Relaxed crystal structures

NaTmZnS3 (R3m), relaxed in r2SCAN+rVV10:
{"group": "R3m", "cell": {"a": 3.855, "c": 29.312}, "sites": [["Tm", "3a", 0, 0, 0], ["Zn", "3a", 0, 0, 0.4622], ["Na", "3a", 0, 0, 0.2208], ["S", "3a", 0, 0, 0.3832], ["S", "3a", 0, 0, 0.8237], ["S", "3a", 0, 0, 0.6151]]}

NaCaTmS3 (Imm2), relaxed in r2SCAN+rVV10:
{"group": "Imm2", "cell": {"a": 3.926, "b": 5.518, "c": 12.022}, "sites": [["Tm", "2a", 0, 0, 0], ["Na", "2a", 0, 0, 0.3354], ["Ca", "2a", 0, 0, 0.6723], ["S", "2b", 0, 0.5, 0.0079], ["S", "2b", 0, 0.5, 0.3443], ["S", "2b", 0, 0.5, 0.6533]]}

LiTmMgS3 (Imm2), relaxed in r2SCAN+rVV10:
{"group": "Imm2", "cell": {"a": 3.77, "b": 5.308, "c": 11.23}, "sites": [["Tm", "2a", 0, 0, 0], ["Li", "2a", 0, 0, 0.3328], ["Mg", "2a", 0, 0, 0.6686], ["S", "2b", 0, 0.5, 0.0095], ["S", "2b", 0, 0.5, 0.3311], ["S", "2b", 0, 0.5, 0.6677]]}

NaCaTmS3 (C2/m), relaxed in r2SCAN+rVV10:
{"group": "C2/m", "cell": {"a": 6.854, "b": 11.775, "c": 6.907, "beta": 109.56}, "sites": [["Tm", "4g", 0, 0.1683, 0], ["Ca", "2b", 0, 0.5, 0], ["Ca", "2c", 0, 0, 0.5], ["Na", "4h", 0, 0.3363, 0.5], ["S", "4i", 0.2303, 0, 0.2348], ["S", "8j", 0.2538, 0.3299, 0.2336]]}

TmCuZnS3 (R3m), relaxed in r2SCAN+rVV10:
{"group": "R3m", "cell": {"a": 3.826, "c": 27.472}, "sites": [["Tm", "3a", 0, 0, 0], ["Zn", "3a", 0, 0, 0.8059], ["Cu", "3a", 0, 0, 0.5802], ["S", "3a", 0, 0, 0.7191], ["S", "3a", 0, 0, 0.4977], ["S", "3a", 0, 0, 0.275]]}

TmCuMgS3 (R3m), relaxed in r2SCAN+rVV10:
{"group": "R3m", "cell": {"a": 3.892, "c": 27.951}, "sites": [["Tm", "3a", 0, 0, 0], ["Mg", "3a", 0, 0, 0.8067], ["Cu", "3a", 0, 0, 0.583], ["S", "3a", 0, 0, 0.7176], ["S", "3a", 0, 0, 0.5019], ["S", "3a", 0, 0, 0.2772]]}

TmCuZnS3 (R3m), relaxed in r2SCAN+rVV10:
{"group": "R3m", "cell": {"a": 3.828, "c": 54.881}, "sites": [["Tm", "3a", 0, 0, 0], ["Tm", "3a", 0, 0, 0.8896], ["Zn", "3a", 0, 0, 0.403], ["Zn", "3a", 0, 0, 0.7923], ["Cu", "3a", 0, 0, 0.1797], ["Cu", "3a", 0, 0, 0.2903], ["S", "3a", 0, 0, 0.3596], ["S", "3a", 0, 0, 0.7488], ["S", "3a", 0, 0, 0.1383], ["S", "3a", 0, 0, 0.5271], ["S", "3a", 0, 0, 0.2491], ["S", "3a", 0, 0, 0.6375]]}

TmCuZnS3 (P-1), relaxed in r2SCAN+rVV10:
{"group": "P-1", "cell": {"a": 6.689, "b": 6.751, "c": 6.183, "alpha": 87.83, "beta": 90.2, "gamma": 120.89}, "sites": [["Tm", "2i", 0.3346, 0.6475, 0.0004], ["Zn", "2i", 0.3223, 0.0285, 0.6205], ["Cu", "2i", 0.0259, 0.3608, 0.6295], ["S", "2i", 0.3429, -0.0195, 0.2475], ["S", "2i", -0.0123, 0.3275, 0.2479], ["S", "2i", 0.6594, 0.6524, 0.2526]]}
